Relaxed structures: Pnma GdAlO3(001) on P-3m1 SrMg2N2(10-11)

2 cells of GdAlO3(001) on 3 of SrMg2N2(10-11), with [1-10] along [1-10-1]; the film is strained by +2.4% and −4.6% in the plane and +1.1% along its normal. The learned potential PET-MAD placed the film on the substrate, for up to three pairs of terminations. DFT then relaxed up to 6 Å on each side of the interface, with the rest of the substrate held and the rest of the film rigid, and the same atoms of each slab alone.

The interface (28 Al, 28 Gd, 42 Mg, 42 N, 84 O and 21 Sr atoms), relaxed in r2SCAN+rVV10:
245
Lattice="-5.404 -7.0607 0 5.404 -7.0607 0 0 0 51.2" pbc="T T F"
Mg -0.004 -11.346 6.579
Mg -1.805 -4.285 6.579
Mg 1.798 -4.285 6.579
Sr -3.6 -8.206 7.041
Sr 0.003 -8.206 7.041
Sr 3.605 -8.206 7.041
N -1.804 -10.405 7.086
N 1.799 -10.405 7.086
N -0.002 -3.344 7.086
N -0.002 -13.306 7.49
N -1.803 -6.245 7.49
N 1.799 -6.245 7.49
Mg -3.606 -5.318 8.17
Mg -0.003 -5.318 8.17
Mg 3.599 -5.318 8.17
Mg -1.802 -9.897 9.165
Mg 1.8 -9.897 9.165
Mg -0.001 -2.837 9.165
N -3.603 -8.95 9.856
N -0.001 -8.95 9.856
N 3.602 -8.95 9.856
Sr 0 -13.992 10.046
Sr -1.802 -6.932 10.046
Sr 1.801 -6.932 10.046
N -3.603 -4.833 10.225
N 0 -4.833 10.225
N 3.602 -4.833 10.225
Mg -0.001 -10.938 10.863
Mg -1.802 -3.877 10.863
Mg 1.8 -3.877 10.863
Mg -3.603 -8.533 11.997
Mg 0 -8.533 11.997
Mg 3.603 -8.533 11.997
N -1.801 -7.57 12.682
N 1.801 -7.57 12.682
N 0 -0.509 12.682
Sr -3.603 -5.515 12.829
Sr 0 -5.515 12.829
Sr 3.603 -5.515 12.829
N 0 -10.52 12.976
N -1.801 -3.459 12.976
N 1.801 -3.459 12.976
Mg -1.801 -9.557 13.661
Mg 1.801 -9.557 13.661
Mg 0 -2.497 13.661
Mg -1.801 -7.154 14.796
Mg 1.801 -7.154 14.796
Mg 0 -0.094 14.796
N -3.603 -6.191 15.481
N 0 -6.191 15.481
N 3.603 -6.191 15.481
Sr 0 -11.197 15.628
Sr -1.801 -4.136 15.628
Sr 1.801 -4.136 15.628
N -1.801 -9.142 15.775
N 1.801 -9.142 15.775
N 0 -2.081 15.775
Mg -3.603 -8.178 16.46
Mg 0 -8.178 16.46
Mg 3.603 -8.178 16.46
Mg -3.603 -5.776 17.595
Mg 0 -5.776 17.595
Mg 3.603 -5.776 17.595
N 0 -11.873 18.28
N -1.801 -4.812 18.28
N 1.801 -4.812 18.28
Sr -1.801 -9.818 18.427
Sr 1.801 -9.818 18.427
Sr 0 -2.757 18.427
N -3.603 -7.763 18.574
N 0 -7.763 18.574
N 3.603 -7.763 18.574
Mg 0 -13.861 19.259
Mg -1.801 -6.8 19.259
Mg 1.801 -6.8 19.259
Mg -0.023 -11.453 20.383
Mg -1.786 -4.393 20.384
Mg 1.809 -4.413 20.425
N 1.791 -10.479 20.982
N -1.794 -10.517 21.082
N 0 -3.473 21.077
Sr -3.61 -8.45 21.204
Sr -0.011 -8.393 21.213
Sr 3.616 -8.39 21.209
N -0.003 -13.452 21.387
N -1.795 -6.389 21.375
N 1.8 -6.385 21.444
Mg -3.61 -5.425 22.012
Mg -0.009 -5.448 22.113
Mg 3.618 -5.448 22.135
Mg 1.775 -10.037 23.006
Mg 0.006 -2.965 23.122
Mg -1.767 -10.048 23.156
N -3.612 -9.158 23.728
N 3.611 -9.045 23.724
N 0.001 -9.086 23.836
Sr -1.965 -7.123 24.025
N -3.561 -4.883 24.029
Sr -5.336 -7.101 24.195
Sr 1.851 -7.237 24.252
N 3.675 -4.932 24.313
N -0.082 -4.951 24.357
Mg 0.136 -11.037 24.745
Mg -1.942 -3.794 24.723
Mg 1.868 -3.916 24.832
O -1.684 -7.126 26.376
Gd -0.281 -5.429 26.517
O 0.641 -10.765 26.742
O 1.2 -7.318 26.723
O -4.652 -7.243 26.663
O 1.31 -3.937 26.768
O -1.642 -3.499 26.889
Gd -0.504 -8.799 27.2
Gd 0.159 -2.07 27.543
Al 2.195 -10.913 27.572
O -2.829 -9.053 27.586
Al -2.971 -7.249 27.613
Gd -0.209 -12.645 27.739
Al 2.351 -7.099 27.978
O -3.156 -5.524 28.05
Al 2.524 -3.716 28.025
O 2.918 -5.459 28.227
O 3.848 -7.9 28.493
O -1.216 -10.431 28.905
O -1.407 -7.432 29.021
O 1.707 -10.45 29.252
O -4.121 -7.565 29.304
O 1.432 -7.354 29.446
O 1.411 -3.434 29.458
O -0.003 -12.534 29.986
O -0.156 -5.348 30.043
Gd -2.505 -8.924 30.324
Al -0.179 -7.15 30.346
Gd -2.977 -5.505 30.332
Al -0.103 -10.73 30.393
Gd 2.682 -8.92 30.472
Gd 2.265 -5.42 30.546
Al -0.056 -0.176 30.495
Al -0.046 -3.694 30.608
O -0.396 -1.951 30.739
O -0.128 -8.958 30.847
O 3.747 -6.908 31.532
O -1.666 -11.026 31.577
O -1.671 -6.92 31.617
O -1.684 -3.956 31.563
O 1.044 -11.048 31.912
O -4.398 -6.95 31.972
O 1.04 -6.869 31.978
O 1.015 -3.947 32.042
O -2.942 -8.965 32.646
O 2.462 -8.965 32.646
Gd -0.397 -12.495 33.048
Gd -0.397 -5.434 33.048
Al 2.566 -10.73 33.087
Gd 0.126 -8.965 33.13
Al -2.838 -7.2 33.089
Al 2.566 -7.2 33.089
Al 2.566 -3.669 33.087
Gd 0.126 -1.904 33.13
O -2.734 -5.434 33.531
O 2.67 -5.435 33.531
O -1.295 -10.403 34.223
O -1.295 -7.526 34.222
O 4.109 -7.526 34.222
O -1.295 -3.343 34.223
O 1.406 -10.403 34.59
O -3.996 -7.526 34.593
O 1.408 -7.526 34.593
O 1.406 -3.343 34.59
O -0.032 -12.495 35.283
O -0.032 -5.434 35.283
Al -0.136 -10.729 35.725
Gd -2.577 -8.965 35.684
Gd 2.827 -8.965 35.684
Al -0.137 -7.2 35.725
Al 5.268 -7.2 35.725
Al -0.136 -3.669 35.725
Gd -3.1 -5.435 35.766
Gd 2.304 -5.435 35.766
O -0.24 -8.965 36.168
O -0.24 -1.904 36.168
O -1.679 -11.057 36.86
O -1.68 -6.872 36.858
O 3.724 -6.872 36.858
O -1.679 -3.997 36.86
O 1.024 -11.058 37.227
O -4.382 -6.873 37.229
O 1.022 -6.873 37.229
O 1.024 -3.997 37.227
O -2.942 -8.965 37.919
O 2.462 -8.965 37.919
Gd -0.397 -12.495 38.321
Gd -0.397 -5.434 38.321
Al 2.566 -10.73 38.361
Gd 0.126 -8.965 38.404
Al -2.838 -7.2 38.362
Al 2.566 -7.2 38.362
Al 2.566 -3.669 38.361
Gd 0.126 -1.904 38.404
O -2.734 -5.434 38.804
O 2.67 -5.435 38.804
O -1.246 -10.423 39.432
O -1.246 -3.363 39.432
O -1.292 -7.504 39.482
O 4.112 -7.504 39.482
O -3.999 -7.538 39.81
O 1.405 -7.538 39.81
O 1.459 -10.417 39.928
O 1.459 -3.356 39.928
O -0.002 -12.475 40.532
O -0.002 -5.415 40.532
Al -0.15 -10.732 40.955
Gd -2.597 -8.908 41.02
Gd 2.807 -8.908 41.02
Al -0.129 -7.199 40.96
Al 5.275 -7.199 40.96
Gd -3.084 -5.444 41.021
Gd 2.32 -5.444 41.021
Al -0.15 -3.671 40.955
O -0.258 -8.986 41.404
O -0.258 -1.925 41.404
O -1.755 -10.977 42.02
O -1.755 -3.916 42.02
O -1.598 -6.952 42.162
O 3.806 -6.952 42.162
O -4.28 -6.89 42.261
O 1.124 -6.89 42.261
O 1.014 -11.024 42.695
O 1.014 -3.964 42.695
O -2.972 -8.951 43.546
O 2.432 -8.951 43.546
Gd -0.1 -9.098 43.627
Al -2.688 -3.765 43.614
Al 2.716 -3.765 43.614
Gd -0.1 -2.038 43.627
Gd -0.431 -12.611 43.668
Al -3.325 -7.161 43.729
Al 2.079 -7.161 43.729
Gd -0.431 -5.551 43.668
O -2.715 -5.55 44.111
O 2.689 -5.55 44.111
O -1.137 -10.667 44.58
O -1.137 -3.607 44.58
O -4.886 -7.284 44.679
O 0.518 -7.284 44.679

The strained slab of Pnma GdAlO3(001) alone (28 Al, 28 Gd and 84 O atoms), relaxed in r2SCAN+rVV10:
140
Lattice="-5.404 -7.0607 0 5.404 -7.0607 0 0 0 32" pbc="T T F"
O -0.857 -7.121 7.022
O 4.546 -7.12 7.022
O 0.846 -10.775 7.066
O 0.846 -3.714 7.066
O -2.939 -8.872 7.625
O 2.465 -8.872 7.625
Gd 0.076 -8.903 8.013
Al -2.405 -7.225 7.957
Al 2.999 -7.225 7.957
Gd 0.075 -1.842 8.012
Gd -0.071 -12.43 8.092
Al 2.388 -10.656 8.053
O -2.854 -5.47 8.108
O 2.55 -5.47 8.108
Gd -0.071 -5.369 8.092
Al 2.388 -3.595 8.053
O -1.338 -10.52 9.015
O -1.338 -3.459 9.015
O -4.202 -7.426 9.436
O 1.202 -7.427 9.436
O -1.535 -7.399 9.497
O 3.869 -7.399 9.497
O 1.428 -10.524 9.639
O 1.428 -3.463 9.639
O -0.046 -12.481 10.361
O -0.046 -5.421 10.361
Gd -3.026 -5.521 10.647
Gd 2.378 -5.521 10.647
Gd -2.681 -8.966 10.684
Gd 2.723 -8.966 10.684
Al -0.177 -7.2 10.742
Al 5.228 -7.2 10.742
Al -0.135 -10.742 10.759
Al -0.135 -3.681 10.759
O -0.273 -8.988 11.101
O -0.273 -1.927 11.101
O -1.728 -11.031 11.806
O -1.728 -3.97 11.806
O -1.645 -6.889 11.953
O 3.759 -6.889 11.953
O -4.337 -6.93 12.175
O 1.067 -6.93 12.175
O 0.994 -11.015 12.263
O 0.994 -3.954 12.263
O -2.946 -8.971 12.922
O 2.458 -8.971 12.922
Gd -0.401 -12.501 13.324
Gd -0.401 -5.441 13.324
Al 2.562 -10.736 13.364
Gd 0.122 -8.971 13.407
Al -2.842 -7.206 13.365
Al 2.562 -7.206 13.365
Al 2.562 -3.675 13.364
Gd 0.122 -1.91 13.407
O -2.737 -5.441 13.807
O 2.667 -5.441 13.807
O -1.299 -10.41 14.5
O -1.298 -7.533 14.499
O 4.106 -7.533 14.499
O -1.299 -3.349 14.5
O 1.403 -10.41 14.867
O -4 -7.533 14.869
O 1.404 -7.532 14.869
O 1.403 -3.349 14.867
O -0.036 -12.501 15.559
O -0.036 -5.441 15.559
Al -0.14 -10.736 16.002
Gd -2.581 -8.972 15.96
Gd 2.823 -8.972 15.96
Al -0.14 -7.206 16.002
Al 5.264 -7.206 16.002
Gd -3.104 -5.441 16.043
Gd 2.3 -5.441 16.043
Al -0.14 -3.675 16.002
O -0.243 -8.971 16.444
O -0.243 -1.91 16.444
O -1.682 -11.064 17.137
O -1.683 -6.879 17.135
O 3.721 -6.879 17.135
O -1.682 -4.003 17.137
O 1.02 -11.064 17.503
O -4.386 -6.879 17.506
O 1.018 -6.879 17.506
O 1.02 -4.003 17.503
O -2.946 -8.971 18.196
O 2.458 -8.971 18.196
Gd -0.401 -12.501 18.598
Al 2.562 -10.736 18.638
Al -2.842 -7.206 18.639
Al 2.562 -7.206 18.639
Gd -0.401 -5.441 18.598
Al 2.562 -3.675 18.638
Gd 0.122 -8.971 18.68
Gd 0.122 -1.91 18.68
O -2.737 -5.441 19.081
O 2.667 -5.441 19.081
O -1.249 -10.43 19.709
O -1.249 -3.369 19.709
O -1.295 -7.51 19.759
O 4.109 -7.51 19.759
O -4.002 -7.545 20.087
O 1.402 -7.545 20.087
O 1.455 -10.423 20.205
O 1.455 -3.362 20.205
O -0.006 -12.482 20.809
O -0.006 -5.421 20.809
Al -0.154 -10.738 21.232
Al -0.132 -7.205 21.236
Al 5.272 -7.205 21.236
Al -0.154 -3.677 21.232
Gd -2.6 -8.914 21.296
Gd 2.804 -8.914 21.296
Gd -3.088 -5.45 21.298
Gd 2.316 -5.45 21.298
O -0.262 -8.992 21.681
O -0.262 -1.931 21.681
O -1.759 -10.983 22.297
O -1.759 -3.923 22.297
O -1.602 -6.958 22.438
O 3.802 -6.958 22.438
O -4.284 -6.896 22.537
O 1.12 -6.896 22.537
O 1.011 -11.031 22.972
O 1.011 -3.97 22.972
O -2.975 -8.958 23.823
O 2.429 -8.958 23.823
Gd -0.435 -12.618 23.945
Gd -0.104 -9.104 23.904
Gd -0.435 -5.557 23.945
Al -2.692 -3.771 23.891
Al 2.712 -3.771 23.891
Gd -0.104 -2.044 23.904
Al -3.328 -7.168 24.006
Al 2.076 -7.168 24.006
O -2.719 -5.556 24.387
O 2.685 -5.556 24.387
O -1.14 -10.674 24.857
O -1.14 -3.613 24.857
O -4.89 -7.291 24.956
O 0.514 -7.291 24.956

The interface (28 Al, 28 Gd, 42 Mg, 42 N, 84 O and 21 Sr atoms), relaxed in r2SCAN+rVV10:
245
Lattice="-5.404 -7.0607 0 5.404 -7.0607 0 0 0 51.2" pbc="T T F"
Mg -0.004 -11.346 6.811
Mg -1.805 -4.285 6.811
Mg 1.798 -4.285 6.811
N -1.804 -10.405 7.319
N 1.799 -10.405 7.319
Sr -3.6 -8.206 7.273
Sr 0.003 -8.206 7.273
Sr 3.605 -8.206 7.273
N -0.002 -3.344 7.319
N -0.002 -13.306 7.723
N -1.803 -6.245 7.723
N 1.799 -6.245 7.723
Mg -3.606 -5.318 8.403
Mg -0.003 -5.318 8.403
Mg 3.599 -5.318 8.403
Mg -1.802 -9.897 9.398
Mg 1.8 -9.897 9.398
Mg -0.001 -2.837 9.398
N -3.603 -8.95 10.088
N -0.001 -8.95 10.088
N 3.602 -8.95 10.088
Sr 0 -13.992 10.278
Sr -1.802 -6.932 10.278
Sr 1.801 -6.932 10.278
N -3.603 -4.833 10.457
N 0 -4.833 10.457
N 3.602 -4.833 10.457
Mg -0.001 -10.938 11.096
Mg -1.802 -3.877 11.096
Mg 1.8 -3.877 11.096
Mg -3.603 -8.533 12.23
Mg 0 -8.533 12.23
Mg 3.603 -8.533 12.23
N -1.801 -7.57 12.915
N 1.801 -7.57 12.915
N 0 -0.509 12.915
Sr -3.603 -5.515 13.062
Sr 0 -5.515 13.062
Sr 3.603 -5.515 13.062
N 0 -10.52 13.209
N -1.801 -3.459 13.209
N 1.801 -3.459 13.209
Mg -1.801 -9.557 13.894
Mg 1.801 -9.557 13.894
Mg 0 -2.497 13.894
Mg -1.801 -7.154 15.029
Mg 1.801 -7.154 15.029
Mg 0 -0.094 15.029
N -3.603 -6.191 15.714
N 0 -6.191 15.714
N 3.603 -6.191 15.714
Sr 0 -11.197 15.861
Sr -1.801 -4.136 15.861
Sr 1.801 -4.136 15.861
N -1.801 -9.142 16.008
N 1.801 -9.142 16.008
N 0 -2.081 16.008
Mg -3.603 -8.178 16.692
Mg 0 -8.178 16.692
Mg 3.603 -8.178 16.692
Mg -3.603 -5.776 17.828
Mg 0 -5.776 17.828
Mg 3.603 -5.776 17.828
N 0 -11.873 18.512
N -1.801 -4.812 18.512
N 1.801 -4.812 18.512
Sr -1.801 -9.818 18.66
Sr 1.801 -9.818 18.66
Sr 0 -2.757 18.66
N -3.603 -7.763 18.806
N 0 -7.763 18.806
N 3.603 -7.763 18.806
Mg 0 -13.861 19.491
Mg -1.801 -6.8 19.491
Mg 1.801 -6.8 19.491
Mg -0.025 -11.457 20.64
Mg -1.776 -4.38 20.608
Mg 1.799 -4.404 20.643
N -1.8 -10.538 21.319
N 1.825 -10.447 21.276
N -0.02 -3.422 21.279
Sr -3.574 -8.444 21.435
Sr 3.607 -8.38 21.425
Sr -0.014 -8.412 21.471
N -0.019 -13.45 21.619
N -1.794 -6.406 21.576
N 1.81 -6.409 21.63
Mg -3.564 -5.442 22.217
Mg -0.016 -5.484 22.304
Mg 3.57 -5.449 22.356
Mg 0.055 -2.98 23.35
Mg -1.814 -10.089 23.41
Mg 1.768 -10.035 23.353
N -3.59 -9.117 23.91
N -0.019 -9.104 24.075
N -3.605 -4.954 24.205
Sr -5.263 -6.989 24.279
N -0.017 -5.033 24.323
Sr -1.865 -7.269 24.45
N -1.619 -2.117 24.499
Sr 1.691 -7.111 24.59
N 3.617 -4.941 24.6
Mg -1.815 -4.212 24.699
Mg 0.108 -11.06 24.985
Mg 1.69 -3.966 25.059
O -4.908 -7.12 26.768
O 0.657 -6.977 26.832
O 0.773 -3.559 26.838
O 0.531 -10.879 26.899
Gd -0.794 -1.915 26.854
O -2.652 -8.774 27.194
O 2.275 -8.925 27.295
Gd -0.34 -8.874 27.514
Gd -0.725 -12.494 27.741
Al -3.37 -7.2 27.739
O -2.793 -5.439 27.683
Al 2.113 -10.694 27.807
Gd -0.447 -5.315 27.791
Al 2.128 -7.191 27.919
Al 2.2 -3.388 27.913
O 2.416 -5.329 28.002
O 3.855 -7.427 28.727
O -1.513 -3.37 28.693
O -1.517 -10.402 28.871
O -1.408 -7.331 28.945
O 1.291 -10.473 29.385
O 1.279 -7.394 29.44
O -4.089 -7.331 29.361
O 1.327 -3.283 29.449
O -0.242 -12.444 29.95
O -0.148 -5.32 30.009
Al 5.114 -7.156 30.35
Al -0.294 -10.667 30.401
Gd 2.687 -8.929 30.364
Gd -2.675 -8.828 30.404
Al -0.274 -7.122 30.419
Al -0.253 -3.551 30.387
Gd -3.249 -5.386 30.453
Gd 2.168 -5.333 30.471
O -0.386 -8.906 30.837
O -0.449 -1.821 30.804
O 3.568 -6.834 31.523
O -1.836 -3.888 31.51
O -1.822 -10.948 31.56
O -1.821 -6.82 31.57
O 0.868 -10.986 31.925
O -4.535 -6.825 31.911
O 0.856 -6.811 31.956
O 0.853 -3.88 31.958
O -3.096 -8.889 32.61
O 2.308 -8.889 32.61
Gd -0.552 -12.419 33.012
Gd -0.552 -5.358 33.012
Al 2.412 -10.654 33.052
Gd -0.029 -8.889 33.094
Al -2.993 -7.124 33.053
Al 2.411 -7.124 33.053
Al 2.412 -3.593 33.052
Gd -0.029 -1.828 33.094
O -2.888 -5.358 33.495
O 2.516 -5.358 33.495
O -1.45 -10.328 34.188
O -1.449 -7.45 34.187
O 3.955 -7.45 34.187
O -1.45 -3.267 34.188
O 1.252 -10.327 34.555
O -4.151 -7.45 34.557
O 1.253 -7.45 34.557
O 1.252 -3.267 34.555
O -0.187 -12.419 35.247
O -0.187 -5.358 35.247
Gd -2.731 -8.889 35.648
Gd 2.673 -8.889 35.648
Al -0.291 -10.653 35.69
Al -0.291 -7.124 35.69
Al 5.113 -7.124 35.69
Gd -3.254 -5.359 35.731
Gd 2.15 -5.359 35.731
Al -0.291 -3.593 35.69
O -0.394 -8.889 36.132
O -0.394 -1.828 36.132
O -1.833 -10.981 36.825
O -1.834 -6.796 36.823
O 3.57 -6.797 36.823
O -1.833 -3.921 36.825
O 0.869 -10.982 37.191
O -4.537 -6.797 37.194
O 0.867 -6.797 37.194
O 0.87 -3.921 37.191
O -3.096 -8.889 37.884
O 2.308 -8.889 37.884
Gd -0.552 -12.419 38.286
Al 2.412 -10.654 38.326
Al -2.993 -7.124 38.327
Al 2.411 -7.124 38.327
Gd -0.552 -5.358 38.286
Al 2.412 -3.593 38.326
Gd -0.029 -8.889 38.368
Gd -0.029 -1.828 38.368
O -2.888 -5.358 38.769
O 2.516 -5.358 38.769
O -1.414 -10.34 39.41
O -1.414 -7.437 39.41
O 3.99 -7.437 39.41
O -1.414 -3.279 39.41
O 1.267 -10.329 39.834
O -4.137 -7.449 39.835
O 1.267 -7.449 39.835
O 1.267 -3.269 39.834
O -0.146 -12.42 40.503
O -0.146 -5.359 40.503
Gd -2.732 -8.889 40.906
Gd 2.672 -8.889 40.906
Al -0.297 -10.667 40.962
Al -0.297 -7.111 40.961
Al 5.107 -7.111 40.961
Gd -3.296 -5.358 40.971
Gd 2.108 -5.358 40.971
Al -0.297 -3.607 40.962
O -0.447 -8.889 41.401
O -0.447 -1.828 41.401
O -1.911 -10.92 41.945
O -1.911 -6.859 41.944
O 3.493 -6.859 41.944
O -1.911 -3.859 41.945
O 0.913 -10.896 42.473
O -4.493 -6.881 42.473
O 0.911 -6.881 42.473
O 0.913 -3.835 42.473
O -3.134 -8.887 43.592
Gd -0.015 -8.886 43.563
O 2.27 -8.887 43.592
Al -2.661 -7.053 43.565
Al 2.743 -7.053 43.565
Al -2.662 -3.663 43.565
Al 2.742 -3.663 43.565
Gd -0.015 -1.825 43.563
Gd -0.016 -12.417 43.898
Gd -0.016 -5.356 43.898
O -3.172 -5.357 44.172
O 2.232 -5.357 44.172
O -1.094 -10.583 44.467
O -1.094 -7.191 44.467
O 4.31 -7.191 44.467
O -1.095 -3.522 44.467

The strained slab of Pnma GdAlO3(001) alone (28 Al, 28 Gd and 84 O atoms), relaxed in r2SCAN+rVV10:
140
Lattice="-5.404 -7.0607 0 5.404 -7.0607 0 0 0 30.72" pbc="T T F"
O 0.541 -10.723 6.506
O -4.863 -7.067 6.506
O 0.541 -7.067 6.506
O 0.541 -3.662 6.506
O -2.781 -8.895 6.875
O 2.623 -8.895 6.875
Gd -0.501 -8.895 7.202
Gd -0.501 -1.834 7.202
Gd -0.535 -12.425 7.436
Al 2.094 -10.591 7.428
Al -3.31 -7.199 7.428
Al 2.094 -7.199 7.428
O -2.865 -5.364 7.403
Gd -0.535 -5.364 7.436
O 2.539 -5.364 7.403
Al 2.094 -3.53 7.428
O -1.558 -10.464 8.585
O -1.558 -7.326 8.585
O 3.846 -7.326 8.585
O -1.558 -3.403 8.585
O 1.254 -10.388 9.008
O -4.149 -7.401 9.008
O 1.254 -7.401 9.008
O 1.254 -3.328 9.008
O -0.149 -12.425 9.653
O -0.149 -5.364 9.653
Al -0.296 -10.655 10.076
Gd -2.746 -8.895 10.055
Gd 2.658 -8.895 10.055
Al -0.296 -7.134 10.076
Al 5.108 -7.134 10.076
Gd -3.205 -5.364 10.07
Gd 2.199 -5.364 10.07
Al -0.296 -3.594 10.076
O -0.431 -8.895 10.486
O -0.431 -1.834 10.486
O -1.83 -10.971 11.224
O -1.83 -6.818 11.224
O 3.574 -6.818 11.224
O -1.83 -3.91 11.224
O 0.871 -10.958 11.591
O -4.534 -6.832 11.592
O 0.87 -6.832 11.592
O 0.871 -3.897 11.591
O -3.092 -8.895 12.281
O 2.312 -8.895 12.281
Gd -0.548 -12.425 12.683
Al 2.416 -10.66 12.723
Al -2.989 -7.13 12.724
Al 2.415 -7.13 12.724
Gd -0.548 -5.364 12.683
Al 2.416 -3.599 12.723
Gd -0.025 -8.895 12.765
Gd -0.025 -1.834 12.765
O -2.884 -5.364 13.166
O 2.52 -5.364 13.166
O -1.446 -10.334 13.858
O -1.445 -7.456 13.857
O 3.959 -7.456 13.857
O -1.446 -3.273 13.858
O 1.256 -10.334 14.225
O -4.147 -7.456 14.228
O 1.257 -7.456 14.228
O 1.256 -3.273 14.225
O -0.183 -12.425 14.918
O -0.183 -5.364 14.918
Gd -2.727 -8.895 15.319
Gd 2.677 -8.895 15.319
Al -0.287 -10.659 15.36
Al -0.287 -7.13 15.36
Al 5.117 -7.13 15.36
Gd -3.25 -5.365 15.402
Gd 2.154 -5.365 15.402
Al -0.287 -3.599 15.36
O -0.39 -8.895 15.803
O -0.39 -1.834 15.803
O -1.829 -10.988 16.495
O -1.83 -6.803 16.493
O 3.574 -6.803 16.493
O -1.829 -3.927 16.495
O 0.874 -10.988 16.862
O -4.533 -6.803 16.864
O 0.871 -6.803 16.864
O 0.874 -3.927 16.862
O -3.092 -8.895 17.554
O 2.312 -8.895 17.554
Gd -0.548 -12.425 17.956
Al 2.416 -10.66 17.996
Gd -0.025 -8.895 18.039
Al -2.989 -7.13 17.997
Al 2.415 -7.13 17.997
Gd -0.548 -5.364 17.956
Al 2.416 -3.599 17.996
Gd -0.025 -1.834 18.039
O -2.884 -5.364 18.439
O 2.52 -5.364 18.439
O -1.41 -10.346 19.081
O -1.41 -7.444 19.08
O 3.994 -7.444 19.08
O -1.41 -3.285 19.081
O 1.271 -10.336 19.505
O -4.133 -7.456 19.505
O 1.271 -7.455 19.505
O 1.271 -3.275 19.505
O -0.142 -12.426 20.173
O -0.142 -5.365 20.173
Al -0.293 -10.673 20.632
Gd -2.728 -8.895 20.576
Gd 2.676 -8.895 20.576
Al -0.293 -7.117 20.632
Al 5.111 -7.117 20.632
Gd -3.292 -5.364 20.642
Gd 2.112 -5.364 20.642
Al -0.293 -3.613 20.632
O -0.443 -8.895 21.072
O -0.443 -1.835 21.072
O -1.907 -10.926 21.616
O -1.907 -6.865 21.615
O 3.497 -6.865 21.615
O -1.907 -3.865 21.616
O 0.917 -10.902 22.144
O -4.489 -6.887 22.144
O 0.915 -6.887 22.144
O 0.917 -3.841 22.144
Gd -0.011 -8.892 23.234
Al -2.657 -7.059 23.236
Al 2.747 -7.059 23.236
Al -2.658 -3.669 23.235
Al 2.746 -3.669 23.235
Gd -0.011 -1.831 23.234
O -3.13 -8.893 23.262
O 2.274 -8.893 23.262
Gd -0.012 -12.423 23.568
Gd -0.012 -5.362 23.568
O -3.168 -5.363 23.843
O 2.236 -5.363 23.843
O -1.091 -10.589 24.137
O -1.09 -7.197 24.137
O 4.314 -7.197 24.137
O -1.091 -3.528 24.137
